Relaxed crystal structures

Sn(NO3)2 (P-3m1), relaxed in r2SCAN+rVV10:
{"group": "P-3m1", "cell": {"a": 4.924, "c": 5.579}, "sites": [["Sn", "1a", 0, 0, 0], ["N", "2d", "1/3", "2/3", 0.2419], ["O", "6i", 0.4801, 0.5199, 0.2382]]}

Sn(NO3)2 (P213), relaxed in r2SCAN+rVV10:
{"group": "P2_13", "cell": {"a": 7.757}, "sites": [["Sn", "4a", 0.001, 0.001, 0.001], ["N", "4a", 0.3445, 0.3445, 0.3445], ["N", "4a", 0.6529, 0.6529, 0.6529], ["O", "12b", 0.2845, 0.2726, 0.4762], ["O", "12b", 0.7381, 0.6974, 0.5232]]}

Sn(NO3)2 (P21/c), relaxed in r2SCAN+rVV10:
{"group": "P2_1/c", "cell": {"a": 14.016, "b": 6.357, "c": 5.519, "beta": 85.89}, "sites": [["Sn", "4e", -0.0008, 0.125, 0.2499], ["O", "4e", 0.0711, 0.1258, 0.5691], ["O", "4e", 0.0708, 0.6242, 0.5717], ["N", "4e", 0.3639, 0.0824, -0.1125], ["N", "4e", 0.3218, 0.9226, 0.6494], ["O", "4e", 0.4451, 0.1318, -0.1471], ["O", "4e", 0.3824, 0.8904, 0.4913], ["O", "4e", 0.3031, 0.1161, 0.0451], ["O", "4e", 0.2408, 0.8729, 0.6851]]}

Sn(NO3)2 (P21), relaxed in r2SCAN+rVV10:
{"group": "P2_1", "cell": {"a": 5.693, "b": 4.719, "c": 33.799, "beta": 85.54}, "sites": [["Sn", "2a", 0.578, 0.0137, 0.0391], ["Sn", "2a", 0.0761, 0.5221, 0.0404], ["Sn", "2a", 0.2339, 0.0233, 0.1184], ["Sn", "2a", 0.7092, 0.5, 0.1181], ["O", "2a", 0.784, 0.3103, 0.0641], ["O", "2a", 0.2779, 0.2146, 0.0632], ["O", "2a", 0.3731, 0.715, 0.0148], ["O", "2a", 0.8767, 0.8181, 0.0148], ["O", "2a", 0.4425, 0.2901, 0.1429], ["O", "2a", 0.9428, 0.2328, 0.1455], ["O", "2a", 0.0163, 0.7184, 0.0971], ["O", "2a", 0.5187, 0.8025, 0.0919], ["O", "2a", 0.2501, 0.7816, 0.1739], ["O", "2a", 0.6397, 0.7585, 0.1728], ["N", "2a", 0.4365, 0.7363, 0.1918], ["O", "2a", 0.4194, 0.6759, 0.2265], ["N", "2a", 0.8929, 0.278, 0.1959], ["O", "2a", 1.0543, 0.2417, 0.2119], ["N", "2a", 0.2882, 0.9022, 0.3025], ["N", "2a", 0.6024, 0.9251, 0.2939], ["O", "2a", 0.1901, 0.0885, 0.2871], ["O", "2a", 0.6643, 0.1247, 0.2744], ["O", "2a", 0.2277, 0.7024, 0.322], ["O", "2a", 0.7029, 0.7352, 0.3083], ["N", "2a", 0.5088, 0.4207, 0.3819], ["N", "2a", 0.8231, 0.4052, 0.3763], ["O", "2a", 0.4187, 0.2314, 0.3657], ["O", "2a", 0.8936, 0.2085, 0.357], ["O", "2a", 0.4379, 0.6166, 0.4013], ["O", "2a", 0.9136, 0.5939, 0.3926], ["N", "2a", 0.7311, 0.9049, 0.4625], ["N", "2a", 0.0457, 0.9224, 0.4569], ["O", "2a", 0.6401, 0.0923, 0.446], ["O", "2a", 0.1158, 0.1181, 0.4374], ["O", "2a", 0.661, 0.7094, 0.482], ["O", "2a", 0.1368, 0.7349, 0.4734]]}

Sn(NO3)2 (P21), relaxed in r2SCAN+rVV10:
{"group": "P2_1", "cell": {"a": 3.191, "b": 4.732, "c": 60.527, "beta": 90.28}, "sites": [["Sn", "2a", 0.2518, 0.5119, 0.0197], ["Sn", "2a", 0.7555, 0.0115, 0.059], ["Sn", "2a", 0.2592, 0.5126, 0.0984], ["Sn", "2a", 0.7627, 0, 0.138], ["O", "2a", 0.7504, 0.3143, 0.0046], ["O", "2a", 0.7532, 0.7098, 0.0347], ["O", "2a", 0.2541, 0.2103, 0.0441], ["O", "2a", 0.2569, 0.8117, 0.0738], ["O", "2a", 0.7578, 0.3106, 0.0837], ["O", "2a", 0.7605, 0.7222, 0.1126], ["O", "2a", 0.2617, 0.2381, 0.1244], ["O", "2a", 0.2641, 0.8572, 0.1545], ["O", "2a", 0.8825, 0.3327, 0.1778], ["O", "2a", 0.6144, -0.0224, 0.1962], ["N", "2a", 0.7967, 0.1926, 0.1935], ["N", "2a", 0.9835, 0.3337, 0.2197], ["O", "2a", 0.1799, 0.5462, 0.2181], ["O", "2a", 0.8794, 0.1875, 0.2346], ["O", "2a", 0.6745, 0.5962, 0.269], ["O", "2a", 0.3483, 1.0009, 0.2726], ["N", "2a", 0.4697, 0.7739, 0.2778], ["N", "2a", 0.3052, 0.6736, 0.3052], ["O", "2a", 0.4279, 0.4486, 0.3108], ["O", "2a", 0.0968, 0.8527, 0.3135], ["O", "2a", 0.9169, 0.2154, 0.3524], ["O", "2a", 0.5979, 0.8069, 0.3552], ["N", "2a", 0.8045, 0.0035, 0.3609], ["N", "2a", 0.9873, -0.0331, 0.389], ["O", "2a", 1.1935, 0.1634, 0.3948], ["O", "2a", 0.8748, 0.7547, 0.3975], ["O", "2a", 0.6943, 0.1081, 0.4371], ["O", "2a", 0.3682, 0.5156, 0.4376], ["N", "2a", 0.4865, 0.2948, 0.4443], ["N", "2a", 0.3127, 0.2204, 0.4721], ["O", "2a", 0.4323, -0.0008, 0.4788], ["O", "2a", 0.1041, 0.4059, 0.4794]]}

Sn(NO3)2 (P21), relaxed in r2SCAN+rVV10:
{"group": "P2_1", "cell": {"a": 3.225, "b": 6.7, "c": 41.411, "beta": 89.42}, "sites": [["Sn", "2a", -0.005, 0.0009, 0.0405], ["Sn", "2a", 0.4947, 0.5002, 0.0402], ["Sn", "2a", -0.0221, 0.5005, 0.1212], ["Sn", "2a", 0.4865, 0, 0.1214], ["O", "2a", -0.0053, 0.3068, 0.04], ["O", "2a", -0.0054, 0.6947, 0.0406], ["O", "2a", 0.4989, 0.0005, 0.0092], ["O", "2a", 0.491, 0.004, 0.0719], ["O", "2a", -0.0155, 0.1926, 0.1224], ["O", "2a", -0.014, 0.8073, 0.1201], ["O", "2a", 0.4854, 0.4949, 0.0897], ["O", "2a", 0.4658, 0.5057, 0.1522], ["O", "2a", 0.4646, 0.9393, 0.1718], ["N", "2a", 0.6828, 0.0296, 0.195], ["O", "2a", 0.783, 0.2029, 0.1912], ["O", "2a", 0.7585, -0.0729, 0.2185], ["N", "2a", 0.2513, 0.5845, 0.1904], ["O", "2a", 0.4638, 0.5629, 0.2109], ["O", "2a", 0.9668, 0.5626, 0.2836], ["O", "2a", 0.9614, 0.0404, 0.2858], ["O", "2a", 0.659, 0.3648, 0.3186], ["O", "2a", 1.275, 0.2413, 0.2518], ["N", "2a", 0.8643, 0.4093, 0.2956], ["N", "2a", 1.0655, 0.1941, 0.2743], ["O", "2a", 0.0989, 0.0494, 0.3605], ["O", "2a", 0.1311, 0.5359, 0.3753], ["O", "2a", 0.4196, 0.8136, 0.3334], ["O", "2a", -0.192, 0.7678, 0.4031], ["N", "2a", 0.2094, 0.8854, 0.3541], ["N", "2a", 0.0182, 0.6988, 0.3821], ["O", "2a", 0.8982, 0.4654, 0.4635], ["O", "2a", 0.2981, 0.045, 0.4467], ["O", "2a", 0.5773, 0.2652, 0.4973], ["O", "2a", 0.6186, 0.2456, 0.413], ["N", "2a", 0.6897, 0.3281, 0.4719], ["N", "2a", 0.5054, 0.1826, 0.4383]]}

Sn(NO3)2 (P21/m), relaxed in r2SCAN+rVV10:
{"group": "P2_1/m", "cell": {"a": 7.092, "b": 6.068, "c": 6.027, "beta": 72.11}, "sites": [["Sn", "2a", 0, 0, 0], ["O", "2e", 0.1913, 0.25, 0.0283], ["O", "2e", 0.8693, 0.25, 0.8981], ["O", "4f", 0.8187, 0.067, 0.3644], ["N", "2e", 0.7415, 0.25, 0.4534], ["O", "2e", 0.5982, 0.25, 0.6243], ["N", "2e", 0.4055, 0.25, 0.1098], ["O", "2e", 0.3692, 0.25, 0.3032]]}

Sn(NO3)2 (P21), relaxed in r2SCAN+rVV10:
{"group": "P2_1", "cell": {"a": 3.226, "b": 6.7, "c": 40.656, "beta": 90.84}, "sites": [["Sn", "2a", 0.0078, 0.0012, 0.0413], ["Sn", "2a", 0.5075, 0.5006, 0.041], ["Sn", "2a", 0.0162, 0.5009, 0.1234], ["Sn", "2a", 0.5249, 0.0004, 0.1236], ["O", "2a", 0.0074, 0.3071, 0.0408], ["O", "2a", 0.0075, 0.6951, 0.0414], ["O", "2a", 0.5018, 0.0008, 0.0094], ["O", "2a", 0.5137, 0.0043, 0.0732], ["O", "2a", 0.0232, 0.1929, 0.1247], ["O", "2a", 0.024, 0.8077, 0.1223], ["O", "2a", 0.5138, 0.4953, 0.0914], ["O", "2a", 0.514, 0.5061, 0.155], ["O", "2a", 0.5189, 0.9397, 0.175], ["N", "2a", 0.7446, 0.03, 0.1986], ["O", "2a", 0.8438, 0.2033, 0.1948], ["O", "2a", 0.8278, 0.9275, 0.2225], ["N", "2a", 0.3117, 0.5848, 0.1939], ["O", "2a", 0.5307, 0.5633, 0.2148], ["O", "2a", 0.0555, 0.5627, 0.289], ["O", "2a", 0.0526, 0.0405, 0.2911], ["O", "2a", 0.7585, 0.3641, 0.3244], ["O", "2a", 0.3547, 0.2419, 0.2564], ["N", "2a", 0.9571, 0.4092, 0.3011], ["N", "2a", 0.1525, 0.1944, 0.2794], ["O", "2a", 0.2188, 0.0501, 0.3679], ["O", "2a", 0.2399, 0.5348, 0.3816], ["O", "2a", 0.5256, 0.8161, 0.3396], ["O", "2a", 0.9285, 0.7672, 0.41], ["N", "2a", 0.3229, 0.8862, 0.3609], ["N", "2a", 0.1328, 0.6981, 0.3887], ["O", "2a", 0.4222, 0.5498, 0.4623], ["O", "2a", 0.3989, 0.0305, 0.4542], ["O", "2a", 0.1127, 0.3283, 0.4931], ["O", "2a", 0.7086, 0.2507, 0.4233], ["N", "2a", 0.3162, 0.3892, 0.4711], ["N", "2a", 0.5053, 0.1906, 0.4453]]}

Sn(NO3)2 (P21), relaxed in r2SCAN+rVV10:
{"group": "P2_1", "cell": {"a": 6.276, "b": 4.798, "c": 30.796, "beta": 95.63}, "sites": [["Sn", "2a", 0.143, 0.5002, 0.0389], ["Sn", "2a", 0.6445, 0.5121, 0.039], ["Sn", "2a", 0.4402, 0, 0.1167], ["Sn", "2a", 0.9218, 0.0017, 0.1171], ["O", "2a", 0.3796, 0.3031, 0.0099], ["O", "2a", 0.8801, 0.3016, 0.0101], ["O", "2a", 0.4014, 0.7109, 0.0673], ["O", "2a", 0.9139, 0.7117, 0.0677], ["O", "2a", 0.1688, 0.2191, 0.0924], ["O", "2a", 0.6662, 0.2154, 0.0859], ["O", "2a", 0.2002, 0.8435, 0.1515], ["O", "2a", 0.6936, 0.7934, 0.1425], ["O", "2a", 0.5239, 0.2892, 0.1719], ["O", "2a", 0.8827, 0.2874, 0.1732], ["N", "2a", 0.7105, 0.3464, 0.1907], ["O", "2a", 0.7241, 0.4611, 0.2256], ["N", "2a", 0.2741, 0.7575, 0.2037], ["O", "2a", 0.1314, 0.7188, 0.222], ["N", "2a", 0.2757, 0.309, 0.3634], ["N", "2a", 0.1343, 0.3193, 0.31], ["O", "2a", 0.2216, 0.4896, 0.3861], ["O", "2a", 0.1886, 0.1437, 0.2863], ["O", "2a", 0.4018, 0.1243, 0.368], ["O", "2a", 0.0089, 0.5045, 0.3062], ["N", "2a", 0.7692, 0.8034, 0.3607], ["N", "2a", 0.6278, 0.8134, 0.307], ["O", "2a", 0.7122, 0.6185, 0.3824], ["O", "2a", 0.687, -0.0056, 0.285], ["O", "2a", -0.1021, -0.0158, 0.3667], ["O", "2a", 0.4952, 0.6368, 0.3018], ["N", "2a", 0.8223, 0.3115, 0.5268], ["N", "2a", 0.6799, 0.2993, 0.4733], ["O", "2a", 0.7663, 0.4978, 0.5482], ["O", "2a", 0.7356, 0.1126, 0.4519], ["O", "2a", 0.9511, 0.1308, 0.5327], ["O", "2a", 0.5519, 0.4809, 0.4674]]}

Sn(NO3)2 (Pca21), relaxed in r2SCAN+rVV10:
{"group": "Pca2_1", "cell": {"a": 6.778, "b": 20.481, "c": 6.288}, "sites": [["Sn", "4a", 0.2466, 0.0734, 0], ["Sn", "4a", 0.2493, 0.9062, 0.2476], ["N", "4a", -0.0569, 0.6093, 0.9584], ["N", "4a", -0.0556, 0.4407, 0.258], ["N", "4a", 0.0604, 0.7249, 0.3729], ["N", "4a", 0.0629, 0.2276, 0.0677], ["O", "4a", 0.0075, 0.7377, 0.1988], ["O", "4a", 0.0104, 0.2368, 0.2436], ["O", "4a", 0.1787, 0.5241, 0.8273], ["O", "4a", 0.174, 0.3535, 0.3881], ["O", "4a", 0.0605, 0.0846, 0.7463], ["O", "4a", 0.061, 0.0862, 0.253], ["O", "4a", 0.174, 0.6878, 0.4496], ["O", "4a", 0.0108, 0.4309, 0.0865], ["O", "4a", 0.0031, 0.5975, 0.1317], ["O", "4a", 0.1876, 0.1932, 0.989], ["O", "4a", 0.2415, 0.847, 0.497], ["O", "4a", 0.2495, 0.9759, 0.4987]]}
